Relaxed structures from a DFT study of Ni substituting for Si at the asymmetric 104° grain boundary (2 -3 5)/(-1 0 -1) in MnP-type NiSi

They can include metastable forms and reference structures, such as a clean host or a free molecule. Learned potentials proposed many of the starting structures, and made any amorphous part.

A form of the boundary (Ni180Si148), relaxed in r2SCAN:
328
Lattice="8.2657 0 0.0029 -1.4951 15.2944 0.0075 -3.531 6.4191 30.1657" pbc="T T T"
Si 4.071 1.308 0.051
Si 3.773 9.524 0.275
Ni 2.819 11.636 0.291
Ni 6.903 11.581 0.278
Si -0.265 15.325 0.533
Ni 0.681 13.236 0.614
Ni 4.822 13.291 0.59
Ni 5.053 5.745 0.843
Si 0.868 8.219 0.787
Si 0.754 10.874 0.845
Si 1.925 3.689 0.925
Ni 0.957 5.802 0.909
Ni 7.096 7.412 1.234
Ni 2.984 7.489 1.219
Si 6.16 9.539 1.334
Si 7.155 5.025 1.41
Si 7.35 2.367 1.452
Si -1.354 13.249 1.807
Ni 1.799 15.343 1.827
Ni 5.973 15.333 1.771
Si 4.347 3.702 2.002
Ni 1.247 1.712 2.071
Ni 5.316 1.587 2.231
Si 5.045 7.431 2.339
Si 4.057 11.916 2.304
Si 3.885 14.544 2.362
Ni -0.072 9.511 2.503
Ni 4.099 9.521 2.521
Ni 1.977 11.158 2.825
Ni 6.185 11.212 2.842
Si 2.143 6.173 2.857
Si 1.08 13.32 2.914
Ni 6.38 3.711 3.094
Si 2.027 8.725 3.081
Ni 2.325 3.843 3.154
Ni 4.275 5.517 3.339
Ni 0.064 5.348 3.369
Si -0.864 7.46 3.535
Si 3.269 1.716 3.575
Si 0.304 3.087 3.761
Si -1.064 15.731 3.797
Si -0.052 11.176 4.072
Ni 3.118 13.169 4.105
Ni -0.937 13.308 4.058
Ni 5.084 14.971 4.279
Ni 5.323 7.464 4.49
Si 5.281 9.77 4.486
Si 5.873 1.883 4.59
Ni 1.165 7.222 4.632
Si 5.28 12.597 4.552
Ni 1.068 14.924 4.589
Ni 4.375 3.595 4.695
Si 6.349 5.269 4.724
Ni 3.207 8.993 4.995
Ni -0.843 9.194 4.991
Si 2.285 11.098 5.081
Si 2.678 5.42 5.153
Ni -0.281 1.951 5.544
Ni 1.946 3.268 5.608
Ni 0.203 4.889 5.846
Si 3.152 14.731 5.755
Ni -1.187 14.887 5.935
Ni 3.844 1.581 5.972
Ni -1.004 6.96 5.984
Ni 4.38 11.194 6.022
Ni 4.791 5.797 6.243
Si 1.049 8.749 6.242
Ni 0.297 11.052 6.352
Si 0.379 13.383 6.44
Si 0.279 16.41 6.398
Ni 6.118 3.554 6.49
Ni 5.222 8.457 6.638
Ni -1.763 12.636 6.554
Ni 2.662 7.096 6.688
Si 6.379 10.417 6.724
Ni 2.525 12.746 6.679
Ni 4.645 16.113 6.68
Si 3.77 3.81 6.932
Ni 2.523 10.103 7.169
Si 0.242 3.174 7.393
Si 0.609 6.609 7.555
Ni -0.732 8.809 7.73
Si 5.812 14.521 7.751
Ni 1.872 4.713 7.853
Si 6.196 6.734 7.927
Si 4.61 12.44 7.861
Ni -1.198 16.356 8.078
Si 3.688 8.337 8.216
Si 3.13 16.613 8.28
Ni 2.581 2.248 8.356
Ni 4.761 10.299 8.388
Ni -0.633 4.93 8.477
Ni 3.923 5.926 8.527
Si 0.751 10.561 8.623
Ni 3.775 14.399 8.643
Ni 6.627 2.379 8.66
Si 5.479 4.293 8.673
Ni 1.533 8.404 8.682
Si 1.681 13.571 8.66
Ni -0.434 14.121 8.684
Ni -1.328 11.512 8.777
Ni 2.719 11.614 8.987
Ni 5.598 8.263 9.438
Ni -0.312 7.121 9.681
Ni 0.545 3.044 9.881
Si 2.663 3.994 10.007
Ni 1.973 15.451 10.044
Ni 4.568 2.792 10.111
Ni 1.875 6.113 10.079
Ni -2.278 15.244 10.106
Si -0.137 16.184 10.094
Ni 5.893 5.973 10.163
Ni -0.601 9.494 10.183
Ni 3.382 9.31 10.334
Ni 0.629 12.249 10.262
Ni 4.716 12.389 10.25
Si 3.903 7.063 10.485
Si 5.601 10.326 10.455
Si -1.436 13.132 10.453
Si -0.26 5.08 10.754
Si 1.3 8.338 10.941
Si 3.929 14.471 10.935
Si 5.259 17.417 10.861
Si 2.654 11.423 11.164
Si 5.57 4.324 11.631
Si -1.463 7.654 11.564
Si 1.56 13.777 11.711
Si 0.22 10.662 11.831
Si 2.872 16.663 11.788
Si 1.408 2.692 12.059
Si 2.7 5.66 12.215
Si -1.302 14.981 12.263
Ni 3.523 3.526 12.396
Ni 0.642 6.593 12.366
Si 4.269 8.768 12.398
Si 5.625 11.95 12.416
Ni 0.783 15.875 12.425
Ni -0.631 3.568 12.456
Ni 4.86 6.504 12.478
Ni -1.906 9.756 12.534
Ni -0.485 12.836 12.548
Ni 4.911 15.839 12.534
Ni 2.19 9.687 12.599
Ni 3.569 12.896 12.609
Ni 1.502 4.415 13.805
Ni -1.336 7.531 13.839
Ni 2.851 7.452 13.847
Ni 5.583 4.437 13.922
Ni 4.293 10.614 13.891
Ni -2.547 13.745 13.938
Ni -1.219 16.781 13.851
Si -0.565 5.368 14.005
Si 0.792 8.402 14.013
Ni 0.102 10.641 14.022
Ni 1.522 13.764 14.001
Ni 2.841 16.765 14.016
Si 2.224 11.562 14.084
Si 4.971 17.626 14.121
Si 3.655 14.631 14.204
Si 3.535 3.589 14.682
Si 4.868 6.562 14.711
Si 0.791 15.898 14.731
Si -1.98 9.684 14.766
Si -0.538 12.82 14.801
Si 2.459 5.831 15.432
Si 3.788 8.91 15.362
Si 5.23 12.045 15.398
Si -1.617 15.168 15.452
Si -0.285 18.14 15.482
Si -1.721 4.103 16.042
Si -0.404 7.099 15.96
Ni 0.409 4.964 16.147
Si 1.027 10.167 16.08
Ni 3.149 11.088 16.142
Ni 1.728 7.965 16.163
Ni 5.798 7.984 16.226
Si 2.458 13.327 16.151
Si 3.815 16.362 16.159
Ni -2.333 17.293 16.241
Ni 4.47 4.948 16.312
Ni -1.043 11.115 16.273
Ni 4.587 14.198 16.324
Ni 0.399 14.278 16.316
Ni 1.748 17.314 16.358
Ni -1.66 5.89 17.63
Ni -0.319 8.833 17.554
Ni 3.736 8.893 17.615
Ni 1.061 12.042 17.564
Ni 5.156 11.974 17.629
Ni 2.468 5.855 17.739
Si -2.375 9.779 17.748
Ni -1.61 15.226 17.686
Ni 3.881 18.161 17.707
Si -1.019 12.961 17.765
Ni 2.608 15.136 17.797
Ni -0.273 18.203 17.768
Si 4.553 6.748 17.901
Si 0.55 16.069 17.949
Si 1.842 19.037 18.104
Si 3.03 11.067 18.332
Si 0.378 5.066 18.375
Si 1.691 7.953 18.452
Si -2.32 17.405 18.533
Si 4.714 14.075 18.599
Si 0.596 10.306 18.999
Si -0.678 7.258 19.229
Si 1.951 13.391 19.223
Si -2.009 4.312 19.303
Si 3.51 16.65 19.41
Si 4.686 8.597 19.711
Si -2.351 11.403 19.709
Si -0.652 14.666 19.678
Ni -0.132 12.42 19.829
Ni -1.465 9.34 19.913
Ni 2.622 9.481 19.901
Ni 3.852 12.236 19.98
Ni -2.642 15.757 20
Si 3.387 5.545 20.069
Ni 1.277 6.278 20.12
Ni 5.528 6.486 20.057
Ni 1.375 15.616 20.085
Ni -1.318 18.937 20.053
Si 0.587 17.735 20.157
Ni 2.705 18.685 20.282
Ni 3.562 14.608 20.483
Ni -2.347 13.466 20.726
Ni 0.531 10.116 21.176
Ni 4.578 10.218 21.387
Ni -0.525 7.33 21.521
Ni 3.685 7.608 21.479
Si 1.57 8.158 21.504
Si 2.499 11.168 21.541
Ni 1.717 13.326 21.481
Si -2.229 17.437 21.491
Ni -3.377 19.35 21.503
Ni -0.673 15.803 21.636
Ni 3.883 16.799 21.686
Ni -1.511 11.431 21.776
Ni 0.669 19.482 21.807
Si 0.12 5.116 21.883
Si -0.438 13.392 21.948
Ni 4.448 5.373 22.086
Si -2.946 14.995 22.237
Si -1.36 9.289 22.302
Ni 1.378 17.017 22.31
Si -2.562 7.208 22.412
Ni 3.982 12.92 22.433
Si 2.641 15.12 22.608
Si 3.008 18.556 22.77
Ni 0.727 11.627 22.995
Si -0.519 17.919 23.232
Si -3.129 11.312 23.439
Ni -1.395 5.617 23.483
Ni 0.725 8.983 23.484
Ni -1.972 13.272 23.525
Ni 0.589 14.633 23.475
Ni 5.014 9.094 23.61
Si 2.872 8.346 23.723
Ni -2.868 18.175 23.674
Si 2.971 5.319 23.765
Ni 2.953 10.677 23.812
Si 2.201 12.98 23.922
Ni -1.541 15.932 23.921
Ni -1.13 10.535 24.141
Ni 4.437 6.842 24.229
Ni 4.255 14.77 24.18
Ni -0.594 20.148 24.192
Ni 3.047 16.84 24.318
Si 0.099 6.998 24.409
Ni 1.305 18.461 24.555
Ni 3.531 19.778 24.619
Si 0.572 16.31 25.011
Si 0.965 10.632 25.082
Ni 4.093 12.535 25.173
Ni 0.044 12.736 25.169
Si -3.099 16.461 25.439
Ni 2.085 14.508 25.531
Ni -1.125 18.134 25.468
Ni 2.182 6.805 25.574
Si -2.03 9.133 25.611
Si -2.623 19.846 25.574
Si -2.031 11.959 25.677
Ni -2.073 14.265 25.673
Ni -1.834 6.759 25.885
Ni 4.187 8.421 26.105
Ni 0.133 8.561 26.059
Si 3.302 10.553 26.091
Si 4.314 5.998 26.366
Si 2.946 18.642 26.402
Si 4.115 14.269 26.629
Si -0.018 20.014 26.589
Ni -1.025 16.212 26.824
Ni 3.186 16.381 26.794
Ni 0.925 17.886 27.01
Si 1.223 13.004 27.082
Ni -3.13 18.018 27.069
Si 2.17 8.409 27.25
Ni -2.934 10.517 27.321
Ni 1.274 10.571 27.338
Si 1.107 15.557 27.307
Ni -0.849 12.208 27.642
Ni 3.323 12.219 27.66
Si -0.635 7.186 27.801
Si -1.795 14.299 27.825
Si -0.806 9.813 27.86
Ni -2.066 20.142 27.933
Ni 2.004 20.017 28.093
Si -1.097 18.027 28.162
Ni 1.451 6.387 28.337
Ni -2.723 6.397 28.392
Si 4.605 8.48 28.357
Si -4.1 19.362 28.711
Si -2.91 12.191 28.83
Si -3.905 16.704 28.753
Ni 0.266 14.241 28.944
Ni -3.845 14.317 28.93
Si 1.326 18.04 29.239
Si 2.496 10.855 29.319
Ni 2.294 15.927 29.255
Ni -1.802 15.984 29.32
Si 2.382 13.51 29.376
Ni 2.569 8.494 29.549
Si 3.515 6.404 29.63
Ni -1.571 8.439 29.574
Ni -3.652 10.149 29.885
Ni 0.432 10.093 29.873
Si -0.523 12.205 29.889
Si -0.821 20.421 30.113

A form of the boundary (Ni180Si148), relaxed in r2SCAN:
328
Lattice="8.2657 0 0.0071 -1.4951 15.2944 0.0055 -2.2289 6.5143 30.2646" pbc="T T T"
Si 4.073 1.312 0.021
Si 3.761 9.518 0.21
Ni 6.877 11.561 0.218
Ni 2.797 11.607 0.252
Ni 0.651 13.21 0.504
Si -0.289 15.319 0.513
Ni 4.808 13.277 0.553
Si 0.889 8.186 0.738
Si 0.736 10.855 0.807
Ni 5.088 5.746 0.926
Si 1.939 3.683 0.988
Ni 1.009 5.803 1
Ni 7.107 7.413 1.246
Ni 3.023 7.492 1.249
Si 6.157 9.533 1.268
Si 7.381 2.384 1.511
Si 7.197 5.03 1.489
Si -1.374 13.239 1.718
Ni 1.774 15.303 1.719
Ni 5.964 15.331 1.778
Si 4.368 3.743 2.046
Ni 5.307 1.624 2.093
Ni 1.245 1.664 2.095
Si 4.015 11.977 2.289
Si 3.886 14.582 2.344
Si 5.044 7.417 2.425
Ni -0.075 9.501 2.482
Ni 4.136 9.576 2.459
Ni 1.982 11.159 2.829
Ni 6.132 11.231 2.792
Si 1.055 13.265 2.783
Si 2.066 8.784 2.936
Si 2.317 6.17 3.024
Ni 6.425 3.696 3.197
Ni 2.35 3.798 3.231
Si 3.292 1.685 3.337
Ni 0.194 5.412 3.427
Si -0.81 7.497 3.518
Ni 4.378 5.364 3.6
Si 0.247 2.992 3.757
Si -1.08 15.725 3.944
Si -0.11 11.168 4.002
Ni -0.992 13.304 3.953
Ni 3.079 13.288 4.078
Ni 1 14.982 4.196
Ni 5.128 14.958 4.287
Si 5.665 1.75 4.427
Si 5.309 9.897 4.468
Ni 1.273 7.505 4.611
Ni 5.428 7.48 4.591
Si 5.22 12.561 4.559
Si 6.487 5.367 4.711
Ni 3.186 9.232 4.883
Ni -0.832 9.127 5.113
Si 2.254 11.283 5.117
Si 3.624 4.06 5.398
Ni 7.754 1.734 5.569
Ni 3.6 1.816 5.589
Ni 1.545 3.237 5.567
Si 0.71 5.343 5.619
Ni 5.841 3.438 5.85
Si 3.178 7.15 5.83
Si 0.299 13.638 5.919
Si 2.535 14.896 5.854
Ni 4.832 5.766 6.274
Si 1.348 9.161 6.26
Ni 0.235 11.231 6.251
Ni 4.265 11.227 6.333
Ni 4.353 13.748 6.341
Ni 6.591 12.825 6.435
Ni 5.068 8.804 6.503
Ni 0.026 15.882 6.525
Si 6.775 7.445 6.695
Ni 4.236 16.248 6.667
Si 6.381 10.597 6.796
Ni 7.132 5.298 6.94
Ni 2.14 12.721 6.85
Ni 2.497 5.229 7.031
Ni 0.819 7.078 7.022
Si 6.181 15.036 7.016
Si -0.118 3.369 7.178
Ni -0.403 9.247 7.715
Ni 1.979 2.731 7.83
Ni 4.354 3.634 7.822
Ni 2.11 15.835 7.931
Si 3.728 9.534 7.999
Ni 3.674 7.164 8.115
Si 5.104 12.553 8.107
Ni 0.159 13.902 8.201
Si 5.398 5.649 8.418
Si 1.121 10.887 8.395
Ni 6.144 16.874 8.394
Ni 0.567 5.218 8.736
Ni 4.535 14.753 8.746
Ni 1.792 8.675 8.755
Ni -1.047 11.509 8.771
Si 3.824 17.119 8.82
Ni 5.864 8.267 8.857
Ni 3.216 11.539 8.881
Si 2.398 13.756 8.897
Si -0.144 7.362 9.039
Si 0.11 16.207 9.021
Ni 6.646 3.801 9.117
Si 2.634 4.391 9.195
Ni 3.329 2.43 10.141
Ni 0.88 3.069 10.071
Ni 2.412 6.426 10.194
Ni -0.203 9.365 10.22
Ni 1.173 12.262 10.224
Ni 6.701 6.124 10.269
Ni 3.851 9.301 10.264
Si 5.979 10.175 10.328
Ni 5.23 12.347 10.313
Si -0.946 13.141 10.325
Ni -1.675 15.344 10.269
Ni 2.819 15.518 10.302
Ni 4.479 4.869 10.368
Si 4.609 7.16 10.392
Ni 0.618 14.663 10.548
Si 5.76 17.44 10.744
Si 0.454 5.236 10.977
Si 1.76 8.44 11.045
Si 3.176 11.439 11.113
Si 4.657 14.504 11.065
Si 6.259 4.279 11.638
Si -0.673 7.602 11.74
Si 3.566 17.018 11.737
Si 0.743 10.705 11.801
Si 2.263 13.814 11.792
Si 2.075 2.733 12.078
Si 3.36 5.734 12.254
Si 4.822 8.813 12.38
Si 6.262 11.947 12.401
Si -0.65 15.102 12.351
Ni 0.033 3.566 12.496
Ni 5.513 6.607 12.493
Ni -1.339 9.741 12.516
Ni 0.1 12.888 12.539
Ni 1.524 15.985 12.53
Ni 4.168 3.613 12.55
Ni 1.351 6.7 12.555
Ni 2.772 9.763 12.621
Ni 4.191 12.839 12.625
Ni 5.558 15.979 12.595
Ni 2.173 4.484 13.872
Ni 6.269 4.509 13.931
Ni 3.523 7.519 13.911
Ni 4.94 10.634 13.944
Ni -1.913 13.779 13.947
Ni -0.542 16.828 13.891
Ni -0.659 7.565 13.998
Ni 0.726 10.681 14.026
Ni 2.17 13.765 14.038
Ni 3.517 16.852 14.032
Si 0.114 5.38 14.095
Si 1.463 8.478 14.131
Si 4.285 14.692 14.144
Si 2.872 11.572 14.158
Si 5.652 17.686 14.203
Si 4.203 3.647 14.77
Si 5.532 6.617 14.757
Si -1.323 9.725 14.792
Si 0.096 12.872 14.794
Si 1.461 15.931 14.762
Si 3.107 5.891 15.502
Si 4.471 8.95 15.47
Si 5.89 12.097 15.472
Si -0.965 15.205 15.506
Si 0.365 18.175 15.494
Si -1.084 4.137 16.061
Si 0.283 7.13 16.119
Si 1.696 10.25 16.105
Si 3.104 13.344 16.132
Ni 1.051 4.971 16.232
Ni 2.398 8.057 16.226
Ni 3.841 11.141 16.238
Si 4.454 16.442 16.169
Ni 6.481 8.043 16.317
Ni -0.373 11.188 16.319
Ni 5.227 14.257 16.266
Ni -1.701 17.314 16.333
Ni 5.11 4.994 16.373
Ni 1.045 14.303 16.352
Ni 2.394 17.338 16.391
Ni 0.377 8.983 17.638
Ni 1.795 12.059 17.642
Ni -0.99 5.843 17.669
Ni 3.043 5.838 17.733
Ni 4.468 8.934 17.725
Ni 5.907 12.081 17.748
Ni 3.217 15.122 17.708
Ni 0.4 18.209 17.713
Ni -0.946 15.216 17.771
Ni 4.534 18.256 17.768
Si 5.218 6.72 17.912
Si -1.694 9.875 17.862
Si -0.254 13.009 17.883
Si 1.208 16.088 18.01
Si 2.493 19.09 18.186
Si 1.002 4.804 18.527
Si 2.305 8.008 18.472
Si 3.824 11.118 18.463
Si 5.241 14.22 18.523
Si -1.692 17.543 18.626
Si -0.09 7.318 19.198
Si 1.392 10.383 19.151
Si 2.808 13.383 19.218
Si 4.113 16.586 19.287
Si -1.192 4.382 19.52
Ni 3.95 7.159 19.715
Si 5.514 8.682 19.939
Si -1.412 11.647 19.936
Si -0.041 14.662 19.871
Ni 0.089 16.953 19.896
Ni 1.749 6.304 19.961
Ni 6.243 6.478 19.995
Ni -0.663 9.475 19.951
Ni 3.395 9.56 20.04
Ni 0.717 12.521 19.999
Ni 4.77 12.457 20.043
Ni -2.133 15.698 19.995
Ni 2.156 15.396 20.07
Ni 1.238 19.392 20.122
Ni 3.687 18.754 20.193
Si 1.934 17.431 21.068
Ni -2.078 18.021 21.147
Si 4.458 5.615 21.242
Si 4.712 14.46 21.225
Si 0.744 4.703 21.443
Si 2.17 8.066 21.367
Ni 1.352 10.283 21.383
Ni -1.297 13.555 21.407
Ni 0.033 7.069 21.518
Ni 5.615 10.313 21.493
Ni 2.776 13.147 21.509
Ni 4 16.604 21.528
Si -0.831 16.173 21.845
Ni -1.576 4.948 21.869
Si 3.446 10.935 21.869
Ni 4.409 7.92 22.063
Ni 0.894 14.658 22.149
Si -0.537 9.269 22.156
Ni 2.457 5.987 22.332
Si 0.84 12.288 22.265
Ni 0.214 18.189 22.442
Ni 2.589 19.091 22.433
Ni 4.971 12.575 22.548
Si 4.686 18.453 23.085
Si -1.613 6.786 23.247
Ni 3.749 14.744 23.242
Ni 2.071 16.593 23.232
Ni -2.564 16.524 23.324
Ni 2.427 9.101 23.413
Si -1.814 11.225 23.467
Ni 0.332 5.574 23.597
Si -2.208 14.377 23.569
Ni 4.541 5.94 23.738
Ni -2.023 8.997 23.829
Ni -0.501 13.018 23.761
Ni 0.215 8.074 23.923
Ni 0.303 10.595 23.931
Ni 4.333 10.591 24.013
Si 3.22 12.662 24.004
Ni -0.264 16.056 23.99
Si 4.269 8.184 24.345
Si 2.033 6.927 24.41
Si 1.39 14.672 24.434
Ni -1.273 18.384 24.414
Si 3.857 16.479 24.644
Ni 3.023 18.585 24.696
Ni 0.968 20.006 24.675
Ni -3.186 20.088 24.695
Si 0.944 17.763 24.865
Si 2.314 10.539 25.146
Ni 5.4 12.695 25.15
Ni 1.382 12.59 25.38
Si -1.919 16.455 25.552
Si -0.652 9.261 25.704
Ni -0.86 14.342 25.673
Ni 3.295 14.317 25.653
Si -0.741 11.925 25.796
Si -1.098 20.072 25.837
Ni -0.56 6.864 25.977
Ni 3.567 6.84 26.067
Ni 1.489 8.534 26.185
Si 5.647 6.097 26.32
Ni 5.559 8.518 26.31
Si 4.677 10.654 26.262
Si 4.321 18.83 26.507
Si 5.378 14.325 26.746
Ni 0.189 16.458 26.664
Ni 4.374 16.41 26.837
Si 1.275 20.137 26.926
Ni 2.217 18.024 27.033
Ni -1.858 18.126 27.067
Si 2.251 15.652 27.239
Si 2.501 13.038 27.328
Ni 2.586 10.663 27.435
Si 3.512 8.557 27.481
Ni -1.565 10.591 27.472
Ni 0.432 12.247 27.804
Ni 4.642 12.321 27.781
Si -0.476 14.405 27.838
Si 0.681 7.241 27.919
Si 0.553 9.846 27.974
Si 0.2 18.08 28.217
Ni -0.74 20.198 28.171
Ni 3.322 20.158 28.169
Ni -1.397 6.491 28.486
Ni 2.794 6.519 28.545
Si -2.324 8.583 28.538
Si -2.629 16.792 28.775
Si -2.813 19.438 28.753
Si -1.589 12.289 28.996
Ni 1.545 14.33 29.014
Ni -2.539 14.409 29.018
Ni 3.558 16.02 29.264
Ni -0.52 16.076 29.338
Si 2.628 18.14 29.275
Si 3.832 10.967 29.457
Si 3.678 13.636 29.526
Ni -0.241 8.545 29.71
Si 4.857 6.503 29.751
Ni 3.917 8.612 29.759
Ni 1.771 10.215 30.011
Ni -2.309 10.261 30.046
Si 0.807 12.304 30.054
Si 0.494 20.51 30.242
